Relaxed structures: Cmc21 Si2N2O(100) on P21/c Bi2O3(010)

3 cells of Si2N2O(100) on 2 of Bi2O3(010), with [011] along [101]; the film is strained by +3.2% and −2.2% in the plane and +0.0% along its normal. The learned potential PET-MAD placed the film on the substrate, for up to three pairs of terminations. DFT then relaxed up to 6 Å on each side of the interface, with the rest of the substrate held and the rest of the film rigid, and the same atoms of each slab alone.

The interface (40 Bi, 60 N, 90 O and 60 Si atoms), relaxed in r2SCAN+rVV10:
250
Lattice="-2.9983 6.8692 0 -8.7405 -6.8692 0 0 0 56" pbc="T T F"
O -8.21 -2.061 6.792
O -5.339 4.808 6.792
Bi -6.377 -1.073 6.855
Bi -3.506 5.796 6.855
O -5.357 -2.629 7.849
O -2.486 4.24 7.849
Bi -8.308 1.818 7.986
Bi -2.438 1.818 7.986
O -10.24 0.028 8.133
O -4.371 0.028 8.133
Bi -9.274 -2.022 8.622
Bi -3.404 -2.022 8.622
O -7.157 -0.113 8.601
O -1.288 -0.113 8.601
O -9.299 -4.359 8.74
O -6.428 2.51 8.74
Bi -8.225 -6.011 9.803
Bi -5.354 0.858 9.803
O -6.234 -4.846 9.859
O -3.363 2.023 9.859
O -10.747 -1.4 10.811
O -4.878 -1.4 10.811
Bi -6.779 -2.48 10.906
Bi -3.908 4.389 10.906
O -7.78 -0.859 12.009
O -1.91 -0.859 12.009
Bi -7.925 1.535 12.023
Bi -2.056 1.535 12.023
O -8.689 -3.513 12.136
O -5.818 3.356 12.136
O -5.921 -3.356 12.651
O -3.05 3.513 12.651
Bi -9.683 -1.535 12.764
Bi -3.814 -1.535 12.764
O -9.829 0.859 12.779
O -3.959 0.859 12.779
Bi -7.825 -4.363 13.901
Bi -4.954 2.506 13.901
O -6.9 1.423 14.014
O -1.03 1.423 14.014
O -8.335 -2.012 14.802
O -5.464 4.857 14.802
Bi -6.389 -0.928 14.915
Bi -3.518 5.941 14.915
O -5.395 -2.576 16.037
O -2.524 4.293 16.037
Bi -8.248 1.9 16.052
Bi -2.378 1.9 16.052
O -10.354 0.079 16.165
O -4.485 0.079 16.165
O -7.254 -0.079 16.68
O -1.384 -0.079 16.68
O -9.215 -4.294 16.807
Bi -9.361 -1.9 16.793
Bi -3.491 -1.9 16.793
O -6.344 2.576 16.807
Bi -8.221 -5.941 17.93
Bi -5.35 0.928 17.93
O -6.275 -4.857 18.043
O -3.404 2.012 18.043
O -10.708 -1.423 18.831
O -4.839 -1.423 18.831
Bi -6.785 -2.506 18.944
Bi -3.914 4.363 18.944
O -7.78 -0.859 20.066
O -1.91 -0.859 20.066
Bi -7.925 1.535 20.081
Bi -2.056 1.535 20.081
O -8.689 -3.513 20.194
O -5.818 3.356 20.194
O -5.921 -3.356 20.708
O -3.968 0.838 20.747
O -3.05 3.513 20.708
Bi -9.67 -1.506 20.799
Bi -3.779 -1.534 20.787
O -9.837 0.834 20.761
Bi -7.877 -4.351 21.958
Bi -4.923 2.559 21.993
O -7.101 1.605 22.113
O -1.235 1.567 22.203
O -8.114 -2.136 22.802
Bi -6.203 -0.891 22.845
O -5.267 4.695 22.924
Bi -3.295 5.694 23.082
O -5.314 -2.531 23.95
Bi -8.27 2.093 23.897
O -2.264 4.07 24.045
O -10.134 -0.166 24.213
O -4.717 0.143 24.229
Bi -2.047 1.836 24.261
O -7.386 -0.121 24.442
O -6.347 2.584 24.535
O -8.725 -4.606 24.654
Bi -8.913 -1.849 24.825
O -1.16 -0.319 24.791
Bi -3.37 -1.961 24.974
Bi -5.916 0.814 25.879
Bi -8.142 -6.127 25.99
O -6.291 -4.74 26.77
O -8.02 -0.898 26.901
O -4.138 -0.16 26.877
O -1.387 1.552 26.892
O -6.003 3.666 26.923
Si -8.946 1.954 28.331
Si -8.372 -0.973 28.437
Si -1.613 1.305 28.445
Si -6.481 3.574 28.432
Si -4.018 -0.357 28.459
N -7.273 2.043 28.797
N -9.163 -2.513 28.896
N -4.509 -1.959 28.899
N -2.348 -0.2 28.898
N -9.443 0.339 28.871
N -2.644 2.649 28.974
Si -2.053 4.191 29.03
N -8.899 -5.376 29.385
N -6.691 -3.671 29.367
N -4.836 0.909 29.387
N -2.929 5.533 29.443
N -6.995 -0.818 29.461
N -5.112 3.772 29.505
Si -8.325 -3.791 29.779
Si -5.939 -2.163 29.788
Si -10.847 0.19 29.795
Si -6.523 0.816 29.778
Si -4.127 2.403 29.834
Si -4.647 5.404 29.814
O -8.632 -3.453 31.35
O -5.588 -2.112 31.376
O -1.811 -1.109 31.384
O -10.5 0.204 31.372
O -6.721 1.168 31.365
O -3.656 2.474 31.383
Si -8.419 -3.775 32.943
Si -5.974 -2.169 32.945
Si -10.887 0.12 32.945
Si -6.505 0.804 32.943
Si -4.06 2.41 32.945
Si -4.591 5.384 32.943
N -8.919 -5.397 33.308
N -6.743 -3.676 33.31
N -7.005 -0.817 33.308
N -4.829 0.904 33.31
N -5.091 3.762 33.308
N -2.915 5.483 33.31
N -9.198 -2.531 33.867
N -4.549 -1.963 33.871
N -2.372 -0.241 33.867
N -9.461 0.327 33.871
N -7.284 2.049 33.867
N -2.635 2.616 33.871
Si -8.43 -1.024 34.234
Si -4.048 -0.341 34.232
Si -1.603 1.265 34.234
Si -8.961 1.949 34.232
Si -6.516 3.555 34.234
Si -2.134 4.239 34.232
O -6.201 -4.579 35.806
O -8.047 -0.955 35.808
O -4.287 0.001 35.806
O -1.221 1.335 35.808
O -6.133 3.624 35.808
O -2.373 4.58 35.806
Si -8.431 -1.024 37.381
Si -4.049 -0.34 37.379
Si -1.604 1.265 37.381
Si -8.961 1.949 37.379
Si -6.516 3.555 37.381
Si -2.135 4.239 37.379
N -9.199 -2.531 37.747
N -4.548 -1.962 37.744
N -2.373 -0.241 37.747
N -9.461 0.328 37.744
N -7.285 2.049 37.747
N -2.634 2.617 37.744
N -8.919 -5.398 38.307
N -6.742 -3.676 38.303
N -7.005 -0.818 38.307
N -4.828 0.904 38.303
N -5.091 3.761 38.307
N -2.914 5.483 38.303
Si -8.418 -3.775 38.668
Si -5.973 -2.169 38.67
Si -10.886 0.121 38.67
Si -6.504 0.804 38.668
Si -4.059 2.41 38.67
Si -4.59 5.384 38.668
O -8.657 -3.434 40.242
O -5.591 -2.1 40.244
O -1.831 -1.144 40.242
O -10.504 0.19 40.244
O -6.743 1.146 40.242
O -3.677 2.479 40.244
Si -8.419 -3.775 41.815
Si -5.974 -2.169 41.817
Si -10.887 0.12 41.817
Si -6.505 0.804 41.815
Si -4.06 2.41 41.817
Si -4.591 5.384 41.815
N -8.919 -5.397 42.18
N -6.743 -3.676 42.183
N -7.005 -0.817 42.18
N -4.829 0.904 42.183
N -5.091 3.762 42.18
N -2.915 5.483 42.183
N -9.198 -2.531 42.739
N -4.549 -1.963 42.744
N -2.372 -0.241 42.739
N -9.461 0.327 42.744
N -7.284 2.049 42.739
N -2.635 2.616 42.744
Si -8.43 -1.024 43.106
Si -4.048 -0.341 43.104
Si -1.603 1.265 43.106
Si -8.961 1.949 43.104
Si -6.516 3.555 43.106
Si -2.134 4.239 43.104
O -6.215 -4.607 44.678
O -8.045 -0.908 44.679
O -4.301 -0.028 44.678
O -1.218 1.381 44.679
O -6.131 3.671 44.679
O -2.387 4.552 44.678
Si -3.986 -0.343 46.242
Si -8.899 1.947 46.242
Si -2.072 4.237 46.242
Si -8.415 -1.048 46.255
Si -1.588 1.242 46.255
Si -6.501 3.532 46.255
N -9.153 -2.558 46.554
N -2.327 -0.269 46.554
N -7.239 2.021 46.554
N -4.506 -1.961 46.654
N -9.418 0.329 46.654
N -2.592 2.619 46.654
N -6.722 -3.684 47.136
N -4.808 0.895 47.136
N -2.894 5.475 47.136
N -8.899 -5.385 47.171
Si -6.06 -2.174 47.175
N -6.985 -0.805 47.171
Si -10.972 0.116 47.175
Si -4.146 2.406 47.175
N -5.071 3.774 47.171
Si -8.428 -3.717 47.73
Si -6.514 0.863 47.73
Si -4.6 5.442 47.73
O -8.609 -3.383 49.201
O -1.783 -1.093 49.201
O -6.695 1.197 49.201

The strained slab of Cmc21 Si2N2O(100) alone (60 N, 30 O and 60 Si atoms), relaxed in r2SCAN+rVV10:
150
Lattice="-2.9983 6.8692 0 -8.7405 -6.8692 0 0 0 35.84" pbc="T T F"
O -8.029 -0.892 6.75
O -1.203 1.398 6.75
O -6.115 3.688 6.75
Si -8.38 -0.986 8.22
Si -1.554 1.304 8.22
Si -6.466 3.594 8.22
N -9.198 -2.493 8.813
N -4.578 -1.933 8.811
Si -4.001 -0.385 8.771
N -2.371 -0.203 8.813
N -9.49 0.357 8.811
Si -8.913 1.904 8.771
N -7.284 2.086 8.813
N -2.663 2.646 8.811
Si -2.087 4.194 8.771
N -6.777 -3.635 9.293
N -4.863 0.945 9.293
N -2.949 5.524 9.293
N -8.983 -5.379 9.41
N -7.069 -0.8 9.409
N -5.155 3.78 9.41
Si -8.457 -3.781 9.7
Si -6.023 -2.114 9.708
Si -10.935 0.175 9.708
Si -6.543 0.799 9.7
Si -4.109 2.465 9.708
Si -4.628 5.378 9.7
O -8.624 -3.411 11.28
O -5.592 -2.125 11.277
O -1.798 -1.122 11.28
O -10.504 0.165 11.277
O -6.71 1.168 11.28
O -3.678 2.454 11.277
Si -8.421 -3.782 12.849
Si -6.507 0.798 12.849
Si -4.593 5.377 12.849
Si -5.976 -2.176 12.851
Si -10.888 0.114 12.851
Si -4.062 2.404 12.851
N -8.92 -5.403 13.214
N -6.745 -3.682 13.216
N -7.006 -0.824 13.214
N -4.831 0.897 13.216
N -5.092 3.756 13.214
N -2.917 5.477 13.216
N -9.2 -2.537 13.773
N -4.551 -1.97 13.777
N -2.373 -0.248 13.773
N -9.463 0.32 13.777
N -7.286 2.042 13.773
N -2.637 2.61 13.777
Si -8.431 -1.031 14.14
Si -4.05 -0.347 14.138
Si -1.605 1.259 14.14
Si -8.962 1.942 14.138
Si -6.517 3.549 14.14
Si -2.136 4.232 14.138
O -6.203 -4.585 15.711
O -8.049 -0.962 15.714
O -4.289 -0.006 15.711
O -1.222 1.328 15.714
O -6.135 3.618 15.714
O -2.375 4.574 15.711
Si -8.432 -1.031 17.287
Si -4.05 -0.347 17.285
Si -1.606 1.259 17.287
Si -8.963 1.943 17.285
Si -6.518 3.548 17.287
Si -2.136 4.232 17.285
N -4.55 -1.969 17.65
N -9.462 0.321 17.65
N -2.636 2.611 17.65
N -9.201 -2.537 17.653
N -2.375 -0.248 17.653
N -7.287 2.042 17.653
N -8.921 -5.404 18.213
N -6.744 -3.682 18.209
N -7.007 -0.825 18.213
N -4.829 0.897 18.209
N -5.093 3.755 18.213
N -2.915 5.477 18.209
Si -8.42 -3.782 18.574
Si -5.975 -2.176 18.576
Si -10.887 0.114 18.576
Si -6.506 0.797 18.574
Si -4.061 2.404 18.576
Si -4.592 5.377 18.574
O -8.659 -3.44 20.148
O -5.593 -2.107 20.15
O -1.833 -1.151 20.148
O -10.505 0.183 20.15
O -6.745 1.139 20.148
O -3.679 2.473 20.15
Si -8.421 -3.782 21.721
Si -5.976 -2.176 21.723
Si -10.888 0.114 21.723
Si -6.507 0.798 21.721
Si -4.062 2.404 21.723
Si -4.593 5.377 21.721
N -8.92 -5.403 22.086
N -6.745 -3.682 22.089
N -7.006 -0.824 22.086
N -4.831 0.897 22.089
N -5.092 3.756 22.086
N -2.917 5.477 22.089
N -9.2 -2.537 22.645
N -4.551 -1.97 22.65
N -2.373 -0.248 22.645
N -9.463 0.32 22.65
N -7.286 2.042 22.645
N -2.637 2.61 22.65
Si -8.431 -1.031 23.012
Si -4.05 -0.347 23.01
Si -1.605 1.259 23.012
Si -8.962 1.942 23.01
Si -6.517 3.549 23.012
Si -2.136 4.232 23.01
O -6.216 -4.614 24.584
O -8.046 -0.915 24.585
O -4.302 -0.034 24.584
O -1.22 1.375 24.585
O -6.132 3.665 24.585
O -2.388 4.545 24.584
Si -3.988 -0.349 26.148
Si -8.9 1.94 26.148
Si -2.074 4.23 26.148
Si -8.416 -1.054 26.161
Si -1.59 1.235 26.161
Si -6.502 3.525 26.161
N -9.155 -2.565 26.46
N -2.329 -0.275 26.46
N -7.241 2.015 26.46
N -4.507 -1.967 26.559
N -9.42 0.322 26.559
N -2.593 2.612 26.559
N -6.723 -3.691 27.042
N -4.809 0.889 27.042
N -2.895 5.468 27.042
N -8.9 -5.391 27.077
Si -6.061 -2.181 27.081
N -6.986 -0.812 27.077
Si -10.974 0.109 27.081
Si -4.147 2.399 27.081
N -5.072 3.768 27.077
Si -8.429 -3.724 27.636
Si -6.515 0.856 27.636
Si -4.601 5.435 27.636
O -8.611 -3.389 29.107
O -1.784 -1.1 29.107
O -6.697 1.19 29.107
